Relaxed structures from a DFT study of C2H6 adsorbed on Al-terminated Al3Ti(110)

They can include metastable forms and reference structures, such as a clean host or a free molecule. Learned potentials proposed many of the starting structures, and made any amorphous part.

A slab (Al66C2H6Ti18), relaxed in rev-vdW-DF2 with the first 48 atoms held:
92
Lattice="10.842 0 0 -2.7105 12.9145 0 0 0 25" pbc="T T F"
Al 1.355 2.152 6
Al 4.066 2.152 6
Al 6.776 2.152 6
Al 9.487 2.152 6
Al -1.355 6.457 6
Al 1.355 6.457 6
Al 4.066 6.457 6
Al 6.776 6.457 6
Al -1.355 10.762 6
Al 1.355 10.762 6
Al 4.066 10.762 6
Al 6.776 10.762 6
Al 0 0 7.355
Ti 2.711 0 7.355
Al 5.421 0 7.355
Ti 8.132 0 7.355
Ti 0 4.305 7.355
Al 2.71 4.305 7.355
Ti 5.421 4.305 7.355
Al 8.132 4.305 7.355
Al 0 8.61 7.355
Ti 2.711 8.61 7.355
Al 5.421 8.61 7.355
Ti 8.131 8.61 7.355
Al 1.355 2.152 8.71
Al 4.066 2.152 8.71
Al 6.776 2.152 8.71
Al 9.487 2.152 8.71
Al -1.355 6.457 8.71
Al 1.355 6.457 8.71
Al 4.066 6.457 8.71
Al 6.776 6.457 8.71
Al -1.355 10.762 8.71
Al 1.355 10.762 8.71
Al 4.066 10.762 8.71
Al 6.776 10.762 8.71
Ti 0 0 10.066
Al 2.711 0 10.066
Ti 5.421 0 10.066
Al 8.132 0 10.066
Al 0 4.305 10.066
Ti 2.71 4.305 10.066
Al 5.421 4.305 10.066
Ti 8.132 4.305 10.066
Ti 0 8.61 10.066
Al 2.711 8.61 10.066
Ti 5.421 8.61 10.066
Al 8.131 8.61 10.066
Al 1.355 2.152 11.408
Al 4.066 2.152 11.408
Al 6.777 2.152 11.405
Al 9.487 2.152 11.407
Al -1.355 6.457 11.406
Al 1.355 6.457 11.409
Al 4.066 6.457 11.408
Al 6.776 6.457 11.408
Al -1.355 10.762 11.408
Al 1.355 10.762 11.408
Al 4.066 10.762 11.408
Al 6.776 10.762 11.408
Ti 2.711 0 12.783
Ti 8.132 -0.001 12.782
Ti 0 4.305 12.78
Ti 5.421 4.304 12.781
Ti 2.711 8.609 12.783
Ti 8.132 8.61 12.782
Al 0.001 -0.001 12.962
Al 2.711 4.305 12.962
Al 8.132 4.305 12.965
Al 0 8.61 12.962
Al 5.421 8.609 12.962
Al 2.711 12.913 12.963
Al 9.487 2.15 14.059
Al 1.355 2.153 14.062
Al 4.066 2.152 14.062
Al 6.777 2.15 14.057
Al -1.355 6.458 14.058
Al 1.355 6.456 14.063
Al 4.066 6.456 14.062
Al 6.777 6.458 14.061
Al -1.355 10.762 14.062
Al 1.355 10.761 14.061
Al 4.066 10.761 14.062
Al 6.776 10.762 14.061
H 9.053 4.252 16.495
H 6.524 4.181 16.773
H 7.26 2.697 17.412
C 8.577 4.437 17.472
C 7.198 3.789 17.551
H 8.517 5.528 17.606
H 9.254 4.045 18.246
H 6.721 3.97 18.526

A slab (Al66C2H6Ti18), relaxed in rev-vdW-DF2 with the first 48 atoms held:
92
Lattice="10.842 0 0 -2.7105 12.9145 0 0 0 25" pbc="T T F"
Al 1.355 2.152 6
Al 4.066 2.152 6
Al 6.776 2.152 6
Al 9.487 2.152 6
Al -1.355 6.457 6
Al 1.355 6.457 6
Al 4.066 6.457 6
Al 6.776 6.457 6
Al -1.355 10.762 6
Al 1.355 10.762 6
Al 4.066 10.762 6
Al 6.776 10.762 6
Al 0 0 7.355
Ti 2.711 0 7.355
Al 5.421 0 7.355
Ti 8.132 0 7.355
Ti 0 4.305 7.355
Al 2.71 4.305 7.355
Ti 5.421 4.305 7.355
Al 8.132 4.305 7.355
Al 0 8.61 7.355
Ti 2.711 8.61 7.355
Al 5.421 8.61 7.355
Ti 8.131 8.61 7.355
Al 1.355 2.152 8.71
Al 4.066 2.152 8.71
Al 6.776 2.152 8.71
Al 9.487 2.152 8.71
Al -1.355 6.457 8.71
Al 1.355 6.457 8.71
Al 4.066 6.457 8.71
Al 6.776 6.457 8.71
Al -1.355 10.762 8.71
Al 1.355 10.762 8.71
Al 4.066 10.762 8.71
Al 6.776 10.762 8.71
Ti 0 0 10.066
Al 2.711 0 10.066
Ti 5.421 0 10.066
Al 8.132 0 10.066
Al 0 4.305 10.066
Ti 2.71 4.305 10.066
Al 5.421 4.305 10.066
Ti 8.132 4.305 10.066
Ti 0 8.61 10.066
Al 2.711 8.61 10.066
Ti 5.421 8.61 10.066
Al 8.131 8.61 10.066
Al 1.355 2.152 11.408
Al 4.065 2.152 11.405
Al 6.776 2.152 11.407
Al 9.487 2.152 11.409
Al -1.355 6.457 11.408
Al 1.355 6.457 11.407
Al 4.066 6.458 11.406
Al 6.776 6.457 11.409
Al -1.355 10.762 11.408
Al 1.355 10.762 11.408
Al 4.066 10.762 11.408
Al 6.776 10.762 11.408
Ti 2.711 -0.001 12.782
Ti 8.132 0 12.783
Ti 0 4.305 12.782
Ti 5.421 4.304 12.78
Ti 2.711 8.609 12.782
Ti 8.132 8.61 12.783
Al 0 0 12.963
Al 2.711 4.305 12.963
Al 8.132 4.305 12.963
Al 0 8.609 12.962
Al 5.421 8.61 12.962
Al 2.711 12.913 12.963
Al 1.356 2.152 14.061
Al 4.066 2.151 14.057
Al 6.776 2.152 14.06
Al 9.488 2.153 14.063
Al -1.355 6.456 14.062
Al 1.355 6.457 14.06
Al 4.066 6.458 14.058
Al 6.776 6.457 14.063
Al -1.355 10.762 14.062
Al 1.355 10.761 14.061
Al 4.066 10.761 14.062
Al 6.776 10.762 14.061
H 2.49 4.262 16.405
H 4.986 4.304 16.883
H 4.282 2.768 17.423
C 2.875 4.437 17.423
C 4.276 3.856 17.595
H 2.866 5.525 17.594
H 2.16 3.985 18.127
H 4.663 4.031 18.61

A slab (Al66C2H6Ti18), relaxed in rev-vdW-DF2 with the first 48 atoms held:
92
Lattice="10.842 0 0 -2.7105 12.9145 0 0 0 25" pbc="T T F"
Al 1.355 2.152 6
Al 4.066 2.152 6
Al 6.776 2.152 6
Al 9.487 2.152 6
Al -1.355 6.457 6
Al 1.355 6.457 6
Al 4.066 6.457 6
Al 6.776 6.457 6
Al -1.355 10.762 6
Al 1.355 10.762 6
Al 4.066 10.762 6
Al 6.776 10.762 6
Al 0 0 7.355
Ti 2.711 0 7.355
Al 5.421 0 7.355
Ti 8.132 0 7.355
Ti 0 4.305 7.355
Al 2.71 4.305 7.355
Ti 5.421 4.305 7.355
Al 8.132 4.305 7.355
Al 0 8.61 7.355
Ti 2.711 8.61 7.355
Al 5.421 8.61 7.355
Ti 8.131 8.61 7.355
Al 1.355 2.152 8.71
Al 4.066 2.152 8.71
Al 6.776 2.152 8.71
Al 9.487 2.152 8.71
Al -1.355 6.457 8.71
Al 1.355 6.457 8.71
Al 4.066 6.457 8.71
Al 6.776 6.457 8.71
Al -1.355 10.762 8.71
Al 1.355 10.762 8.71
Al 4.066 10.762 8.71
Al 6.776 10.762 8.71
Ti 0 0 10.066
Al 2.711 0 10.066
Ti 5.421 0 10.066
Al 8.132 0 10.066
Al 0 4.305 10.066
Ti 2.71 4.305 10.066
Al 5.421 4.305 10.066
Ti 8.132 4.305 10.066
Ti 0 8.61 10.066
Al 2.711 8.61 10.066
Ti 5.421 8.61 10.066
Al 8.131 8.61 10.066
Al 1.355 2.152 11.408
Al 4.066 2.152 11.409
Al 6.776 2.152 11.408
Al 9.487 2.152 11.408
Al -1.355 6.457 11.408
Al 1.355 6.457 11.408
Al 4.066 6.457 11.404
Al 6.776 6.457 11.408
Al -1.355 10.762 11.409
Al 1.356 10.762 11.409
Al 4.066 10.762 11.408
Al 6.776 10.763 11.407
Ti 2.711 0 12.783
Ti 8.132 0 12.783
Ti 0 4.305 12.783
Ti 5.421 4.305 12.782
Ti 2.711 8.609 12.782
Ti 8.131 8.61 12.781
Al 0 0 12.962
Al 5.421 -0.001 12.963
Al 2.71 4.304 12.963
Al 8.132 4.305 12.962
Al 0 8.61 12.962
Al 5.421 8.61 12.963
Al 1.355 2.152 14.061
Al 4.066 2.152 14.062
Al 6.776 2.152 14.061
Al 9.487 2.152 14.062
Al -1.356 6.458 14.062
Al 1.355 6.458 14.061
Al 4.066 6.457 14.055
Al 6.776 6.457 14.06
Al -1.355 10.761 14.063
Al 1.356 10.761 14.062
Al 4.066 10.761 14.062
Al 6.777 10.763 14.059
H 5.729 8.628 16.375
H 3.373 8.072 17.146
H 4.433 6.659 17.335
C 5.476 8.574 17.447
C 4.255 7.69 17.683
H 5.301 9.603 17.795
H 6.363 8.19 17.973
H 3.997 7.633 18.751

A slab (Al66C2H6Ti18), relaxed in rev-vdW-DF2 with the first 48 atoms held:
92
Lattice="10.842 0 0 -2.7105 12.9145 0 0 0 25" pbc="T T F"
Al 1.355 2.152 6
Al 4.066 2.152 6
Al 6.776 2.152 6
Al 9.487 2.152 6
Al -1.355 6.457 6
Al 1.355 6.457 6
Al 4.066 6.457 6
Al 6.776 6.457 6
Al -1.355 10.762 6
Al 1.355 10.762 6
Al 4.066 10.762 6
Al 6.776 10.762 6
Al 0 0 7.355
Ti 2.711 0 7.355
Al 5.421 0 7.355
Ti 8.132 0 7.355
Ti 0 4.305 7.355
Al 2.71 4.305 7.355
Ti 5.421 4.305 7.355
Al 8.132 4.305 7.355
Al 0 8.61 7.355
Ti 2.711 8.61 7.355
Al 5.421 8.61 7.355
Ti 8.131 8.61 7.355
Al 1.355 2.152 8.71
Al 4.066 2.152 8.71
Al 6.776 2.152 8.71
Al 9.487 2.152 8.71
Al -1.355 6.457 8.71
Al 1.355 6.457 8.71
Al 4.066 6.457 8.71
Al 6.776 6.457 8.71
Al -1.355 10.762 8.71
Al 1.355 10.762 8.71
Al 4.066 10.762 8.71
Al 6.776 10.762 8.71
Ti 0 0 10.066
Al 2.711 0 10.066
Ti 5.421 0 10.066
Al 8.132 0 10.066
Al 0 4.305 10.066
Ti 2.71 4.305 10.066
Al 5.421 4.305 10.066
Ti 8.132 4.305 10.066
Ti 0 8.61 10.066
Al 2.711 8.61 10.066
Ti 5.421 8.61 10.066
Al 8.131 8.61 10.066
Al 1.355 2.152 11.408
Al 4.066 2.152 11.408
Al 6.776 2.153 11.408
Al 9.487 2.152 11.408
Al -1.355 6.457 11.408
Al 1.355 6.457 11.406
Al 4.066 6.457 11.407
Al 6.777 6.457 11.409
Al -1.355 10.762 11.407
Al 1.355 10.763 11.406
Al 4.066 10.762 11.409
Al 6.777 10.762 11.408
Ti 2.711 0 12.782
Ti 8.132 0 12.783
Ti 0 4.304 12.782
Ti 5.421 4.305 12.783
Ti 2.71 8.61 12.781
Ti 8.132 8.61 12.782
Al 0 0 12.962
Al 5.421 0.001 12.962
Al 2.711 4.304 12.963
Al 8.132 4.305 12.963
Al 0.001 8.61 12.963
Al 5.421 8.61 12.963
Al 1.355 2.152 14.061
Al 4.066 2.152 14.062
Al 6.776 2.153 14.061
Al 9.487 2.152 14.062
Al -1.355 6.457 14.061
Al 1.355 6.456 14.058
Al 4.066 6.457 14.06
Al 6.777 6.458 14.063
Al -1.355 10.763 14.06
Al 1.355 10.764 14.057
Al 4.066 10.762 14.063
Al 6.777 10.761 14.062
H -0.302 8.595 16.42
H 2.201 8.713 16.846
C 0.098 8.819 17.423
H 1.544 7.183 17.455
C 1.515 8.276 17.588
H 0.067 9.911 17.553
H -0.593 8.378 18.157
H 1.918 8.498 18.587

A slab (Al66C2H6Ti18), relaxed in rev-vdW-DF2 with the first 48 atoms held:
92
Lattice="10.842 0 0 -2.7105 12.9145 0 0 0 25" pbc="T T F"
Al 1.355 2.152 6
Al 4.066 2.152 6
Al 6.776 2.152 6
Al 9.487 2.152 6
Al -1.355 6.457 6
Al 1.355 6.457 6
Al 4.066 6.457 6
Al 6.776 6.457 6
Al -1.355 10.762 6
Al 1.355 10.762 6
Al 4.066 10.762 6
Al 6.776 10.762 6
Al 0 0 7.355
Ti 2.711 0 7.355
Al 5.421 0 7.355
Ti 8.132 0 7.355
Ti 0 4.305 7.355
Al 2.71 4.305 7.355
Ti 5.421 4.305 7.355
Al 8.132 4.305 7.355
Al 0 8.61 7.355
Ti 2.711 8.61 7.355
Al 5.421 8.61 7.355
Ti 8.131 8.61 7.355
Al 1.355 2.152 8.71
Al 4.066 2.152 8.71
Al 6.776 2.152 8.71
Al 9.487 2.152 8.71
Al -1.355 6.457 8.71
Al 1.355 6.457 8.71
Al 4.066 6.457 8.71
Al 6.776 6.457 8.71
Al -1.355 10.762 8.71
Al 1.355 10.762 8.71
Al 4.066 10.762 8.71
Al 6.776 10.762 8.71
Ti 0 0 10.066
Al 2.711 0 10.066
Ti 5.421 0 10.066
Al 8.132 0 10.066
Al 0 4.305 10.066
Ti 2.71 4.305 10.066
Al 5.421 4.305 10.066
Ti 8.132 4.305 10.066
Ti 0 8.61 10.066
Al 2.711 8.61 10.066
Ti 5.421 8.61 10.066
Al 8.131 8.61 10.066
Al 1.355 2.152 11.407
Al 4.066 2.152 11.409
Al 6.776 2.152 11.407
Al 9.486 2.152 11.405
Al -1.355 6.457 11.407
Al 1.355 6.457 11.409
Al 4.066 6.457 11.409
Al 6.776 6.457 11.407
Al -1.355 10.762 11.408
Al 1.355 10.762 11.408
Al 4.066 10.762 11.408
Al 6.776 10.762 11.408
Ti 2.711 0 12.783
Ti 8.131 -0.001 12.782
Ti 0 4.304 12.781
Ti 5.421 4.305 12.781
Ti 2.71 8.609 12.783
Ti 8.131 8.61 12.782
Al 5.421 0 12.963
Al 2.71 4.305 12.962
Al 8.131 4.305 12.963
Al 0 8.609 12.962
Al 5.421 8.61 12.962
Al -2.71 12.913 12.963
Al 1.355 2.152 14.06
Al 4.066 2.153 14.063
Al 6.776 2.151 14.06
Al 9.486 2.151 14.057
Al -1.356 6.458 14.059
Al 1.355 6.457 14.063
Al 4.066 6.456 14.062
Al 6.776 6.458 14.06
Al -1.355 10.761 14.062
Al 1.355 10.762 14.061
Al 4.065 10.762 14.062
Al 6.776 10.761 14.061
H 7.653 4.258 16.417
H -0.689 4.247 16.883
H 9.426 2.707 17.381
C 8.046 4.398 17.438
C 9.438 3.79 17.585
H 8.056 5.48 17.64
H 7.327 3.938 18.132
H 9.834 3.928 18.602
